Relaxed point defects in Ca3GaN3 (P63/m)

Each is one defect in a periodic cell, named by the atoms that it adds and removes. Nearby atoms may have rearranged, and its site needn't be the most stable one. Unless it was free, the lattice is the bulk crystal's, which may come from another functional.

Ga in place of one N atom (Ca36Ga13N35, charge -2), loosely relaxed in r2SCAN:
84
Lattice="0 0 10.0993 10.735 6.1979 0 0 12.3958 0" pbc="T T T"
Ca 1.609 1.783 1.259
Ca 4.297 3.998 1.263
Ga 0.064 4.301 1.261
N 2.005 4.439 1.26
N 6.014 5.578 1.262
Ca 8.24 6.365 1.259
Ca 1.358 6.719 1.261
Ca 5.119 7.979 1.261
Ga 9.687 8.471 1.269
N 2.767 8.664 1.262
Ca 0.716 10.311 1.263
Ga 3.566 10.36 1.263
N 5.442 10.546 1.26
Ca 7.798 10.498 1.263
N 2.501 11.926 1.263
N 9.726 12.101 1.261
Ca 4.851 12.826 1.263
Ca 8.684 14.139 1.262
N 6.313 14.683 1.263
Ga 7.07 16.381 1.262
N 8.966 16.558 1.262
Ga 7.23 8.295 3.573
Ca 2.049 4.443 3.736
N 5.29 8.116 3.747
N 1.731 1.89 3.842
N 4.413 3.769 3.804
Ca 5.824 5.792 3.806
N 1.135 6.741 3.816
Ga 0.009 8.262 3.79
Ca 2.838 8.39 3.781
N 0.795 9.999 3.788
Ca 5.636 10.617 3.822
Ca 9.488 11.916 3.758
Ca 2.264 11.974 3.784
N 4.667 12.882 3.814
N 8.856 14.293 3.824
Ga 3.61 14.457 3.825
Ca 6.416 14.521 3.796
Ca 9.217 16.836 3.8
N 8.197 6.653 3.856
N 7.912 10.067 3.854
Ca 10.029 8.27 3.984
Ca 1.577 1.764 6.313
Ca 4.324 4.016 6.315
Ga 0.029 4.142 6.317
N 1.912 4.294 6.313
N 6.041 5.659 6.308
Ca 1.35 6.625 6.311
Ca 8.372 6.603 6.311
Ca 5.133 7.975 6.311
N 2.797 8.607 6.312
N 9.974 8.605 6.316
Ca 0.748 10.221 6.313
Ca 7.919 10.238 6.314
Ga 3.564 10.331 6.311
N 5.446 10.488 6.308
N 2.478 11.881 6.314
N 9.69 11.884 6.313
Ca 4.898 12.811 6.312
Ca 8.675 14.108 6.312
N 6.358 14.777 6.313
Ga 7.142 16.498 6.312
N 9.03 16.684 6.311
Ca 10.029 8.266 8.644
N 1.732 1.892 8.795
N 4.416 3.768 8.819
Ca 5.827 5.791 8.818
N 1.135 6.741 8.809
N 8.196 6.655 8.765
Ga 0.009 8.262 8.836
Ca 2.836 8.391 8.84
N 0.794 10 8.835
N 7.907 10.071 8.763
Ca 5.635 10.616 8.806
Ca 2.265 11.974 8.844
N 4.669 12.882 8.81
N 8.856 14.295 8.797
Ga 3.612 14.458 8.799
Ca 6.417 14.521 8.827
Ca 9.216 16.837 8.823
Ca 2.051 4.447 8.892
N 5.287 8.114 8.876
Ca 9.483 11.917 8.871
Ga 7.227 8.298 9.047

Ga in place of one N atom (Ca36Ga13N35, charge +3, atomic moments summing to 0.6 μB), loosely relaxed in r2SCAN:
84
Lattice="0 0 10.0993 10.735 6.1979 0 0 12.3958 0" pbc="T T T"
Ca 1.486 1.758 1.263
Ca 4.323 3.977 1.263
Ga 0.098 4.336 1.263
N 1.938 4.286 1.261
N 6.066 5.56 1.262
Ca 8.32 6.352 1.263
Ca 1.444 6.707 1.261
Ca 5.11 8.029 1.262
N 2.788 8.638 1.262
Ga 8.838 9.129 1.262
Ca 0.709 10.226 1.263
Ga 3.466 10.381 1.262
N 5.314 10.642 1.263
Ca 7.423 11.472 1.267
N 2.365 11.934 1.261
N 9.791 12.064 1.262
Ca 4.648 12.905 1.262
Ca 8.815 14.241 1.262
N 6.406 14.609 1.263
Ga 7.107 16.359 1.262
N 9.011 16.584 1.261
N 8.078 9.928 3.102
Ga 7.22 8.22 3.553
N 5.352 8.136 3.746
Ca 5.616 10.613 3.745
N 1.665 1.898 3.769
N 4.394 3.736 3.776
Ca 2.112 4.443 3.806
Ca 5.83 5.731 3.799
N 1.15 6.697 3.817
N 8.295 6.684 3.77
Ga 0.049 8.248 3.807
Ca 2.86 8.381 3.802
N 0.824 9.964 3.793
Ca 2.232 11.943 3.799
Ca 9.574 11.97 3.776
N 4.633 12.858 3.791
N 8.894 14.238 3.8
Ga 3.576 14.429 3.8
Ca 6.42 14.496 3.789
Ca 9.239 16.789 3.828
Ca 10.048 8.272 3.938
Ca 1.563 1.717 6.313
Ca 4.362 3.972 6.313
Ga 0.02 4.119 6.312
N 1.892 4.244 6.312
N 6.081 5.648 6.313
Ca 1.397 6.624 6.312
Ca 8.4 6.562 6.313
Ca 5.159 7.932 6.312
N 2.862 8.602 6.313
N 9.868 8.614 6.311
Ca 0.792 10.199 6.313
Ca 7.929 10.188 6.296
Ga 3.641 10.321 6.312
N 5.569 10.465 6.312
N 9.604 11.808 6.311
N 2.542 11.865 6.31
Ca 4.936 12.801 6.311
Ca 8.677 14.102 6.312
N 6.363 14.768 6.313
Ga 7.164 16.475 6.313
N 9.051 16.662 6.312
Ca 10.048 8.27 8.682
N 4.395 3.734 8.849
Ca 2.115 4.445 8.818
Ca 5.83 5.731 8.827
N 1.148 6.697 8.809
Ga 0.047 8.247 8.818
Ca 2.86 8.38 8.82
N 0.823 9.963 8.829
Ca 2.23 11.944 8.826
Ca 9.568 11.969 8.847
N 4.634 12.857 8.835
N 8.892 14.238 8.828
Ga 3.577 14.428 8.825
Ca 6.42 14.496 8.834
Ca 9.239 16.79 8.798
N 1.665 1.9 8.858
N 8.296 6.684 8.86
N 5.353 8.136 8.877
Ca 5.621 10.614 8.878
Ga 7.22 8.219 9.072
N 8.078 9.924 9.536

Ga in place of one N atom (Ca36Ga13N35, charge +1, atomic moments summing to 0.5 μB), loosely relaxed in r2SCAN:
84
Lattice="0 0 10.0993 10.735 6.1979 0 0 12.3958 0" pbc="T T T"
Ga 9.055 8.837 0.795
Ca 1.458 1.776 1.199
N 1.895 4.332 1.247
N 6.028 5.572 1.248
N 2.792 8.648 1.25
Ca 0.716 10.229 1.243
N 2.413 11.931 1.243
Ca 4.292 3.987 1.257
Ga 0.011 4.321 1.333
Ca 8.267 6.345 1.295
Ca 1.393 6.702 1.252
Ca 5.144 8.019 1.262
Ga 3.513 10.377 1.257
N 5.381 10.596 1.272
N 9.767 12.111 1.297
Ca 4.756 12.866 1.265
Ca 8.712 14.182 1.273
N 6.323 14.67 1.269
Ga 7.078 16.376 1.258
N 8.985 16.561 1.26
Ca 7.619 10.917 1.558
Ga 7.209 8.329 3.582
N 1.653 1.912 3.718
N 8.257 6.72 3.747
Ga 3.56 2.056 3.763
N 4.376 3.76 3.776
Ca 2.088 4.466 3.776
Ca 5.826 5.783 3.781
N 1.137 6.722 3.834
N 5.307 8.136 3.753
Ga 0.03 8.265 3.791
Ca 2.847 8.388 3.788
Ca 9.973 8.396 3.832
N 0.81 9.986 3.771
N 7.927 10.108 3.835
Ca 2.222 11.964 3.762
N 4.616 12.884 3.809
N 8.871 14.28 3.827
Ca 6.397 14.517 3.802
Ca 9.227 16.806 3.798
Ca 5.56 10.625 3.89
Ca 9.528 12 3.878
Ca 1.584 1.742 6.219
Ca 8.384 6.567 6.218
N 9.948 8.593 6.207
Ca 4.344 3.992 6.296
Ga 0.035 4.121 6.303
N 1.912 4.261 6.295
N 6.06 5.655 6.277
Ca 1.373 6.625 6.326
Ca 5.136 7.952 6.312
N 2.828 8.607 6.319
Ca 0.768 10.21 6.299
Ca 7.941 10.203 6.265
N 2.506 11.877 6.298
Ca 4.906 12.812 6.331
Ca 8.67 14.116 6.332
N 6.349 14.775 6.322
Ga 7.147 16.485 6.302
N 9.035 16.666 6.285
Ga 3.598 10.329 6.352
N 5.505 10.483 6.381
N 9.67 11.847 6.354
Ca 10.1 8.1 8.47
N 8.243 6.59 8.745
N 1.697 1.882 8.803
N 4.382 3.751 8.833
Ca 2.074 4.432 8.833
Ca 5.823 5.739 8.809
N 1.147 6.709 8.823
Ga 0.031 8.245 8.828
Ca 2.859 8.383 8.835
N 0.81 9.972 8.819
Ca 2.265 11.944 8.818
N 4.656 12.865 8.828
N 8.873 14.252 8.817
Ga 3.592 14.434 8.808
Ca 6.414 14.51 8.841
Ca 9.216 16.781 8.797
N 5.362 8.14 8.87
Ca 5.729 10.629 8.884
Ca 9.535 11.938 8.873
Ga 7.25 8.182 8.981
N 8.223 9.86 9.157

Ga in place of one N atom (Ca36Ga13N35, charge -1, atomic moments summing to 0.5 μB), loosely relaxed in r2SCAN:
84
Lattice="0 0 10.0993 10.735 6.1979 0 0 12.3958 0" pbc="T T T"
Ca 1.601 1.762 1.262
Ca 4.289 3.987 1.263
Ga 0.054 4.311 1.262
N 1.964 4.418 1.262
N 6.003 5.565 1.262
Ca 8.225 6.333 1.259
Ca 1.365 6.721 1.262
Ca 5.117 7.98 1.261
Ga 9.61 8.456 1.266
N 2.771 8.656 1.262
Ca 0.715 10.296 1.263
Ga 3.558 10.357 1.262
N 5.433 10.546 1.261
Ca 7.774 10.546 1.263
N 2.49 11.919 1.263
N 9.741 12.089 1.261
Ca 4.839 12.824 1.263
Ca 8.677 14.139 1.263
N 6.302 14.674 1.263
Ga 7.061 16.368 1.263
N 8.96 16.542 1.262
Ga 7.238 8.292 3.57
N 5.307 8.124 3.747
N 1.713 1.905 3.814
N 4.401 3.77 3.801
Ca 2.072 4.457 3.758
Ca 5.829 5.789 3.805
N 1.134 6.735 3.816
N 8.216 6.659 3.843
Ga 0.015 8.265 3.79
Ca 2.844 8.394 3.782
N 0.801 9.996 3.787
N 7.959 10.057 3.824
Ca 5.65 10.624 3.821
Ca 9.481 11.947 3.783
Ca 2.257 11.974 3.786
N 4.656 12.885 3.813
N 8.86 14.289 3.824
Ga 3.6 14.458 3.812
Ca 6.411 14.523 3.797
Ca 9.221 16.829 3.8
Ca 10.022 8.275 3.987
Ca 1.581 1.763 6.312
Ca 4.337 4.01 6.314
Ga 0.033 4.144 6.314
N 1.914 4.293 6.313
N 6.051 5.662 6.311
Ca 1.351 6.634 6.312
Ca 8.377 6.598 6.311
Ca 5.138 7.977 6.311
N 2.807 8.61 6.312
N 9.977 8.602 6.314
Ca 0.754 10.219 6.313
Ca 7.923 10.229 6.313
Ga 3.575 10.334 6.312
N 5.463 10.492 6.31
N 2.484 11.883 6.313
N 9.685 11.88 6.313
Ca 4.897 12.814 6.312
Ca 8.678 14.122 6.312
N 6.357 14.779 6.313
Ga 7.146 16.498 6.312
N 9.033 16.684 6.312
Ca 10.022 8.275 8.639
N 1.712 1.906 8.816
N 4.401 3.77 8.824
Ca 5.828 5.788 8.82
N 1.134 6.735 8.811
N 8.214 6.66 8.781
Ga 0.015 8.265 8.836
Ca 2.844 8.394 8.84
N 0.799 9.997 8.835
N 7.954 10.058 8.796
Ca 5.649 10.624 8.807
Ca 9.48 11.947 8.844
Ca 2.257 11.974 8.842
N 4.656 12.886 8.811
N 8.86 14.288 8.801
Ga 3.6 14.458 8.814
Ca 6.411 14.524 8.827
Ca 9.219 16.828 8.823
Ca 2.072 4.458 8.869
N 5.304 8.122 8.877
Ga 7.234 8.293 9.047
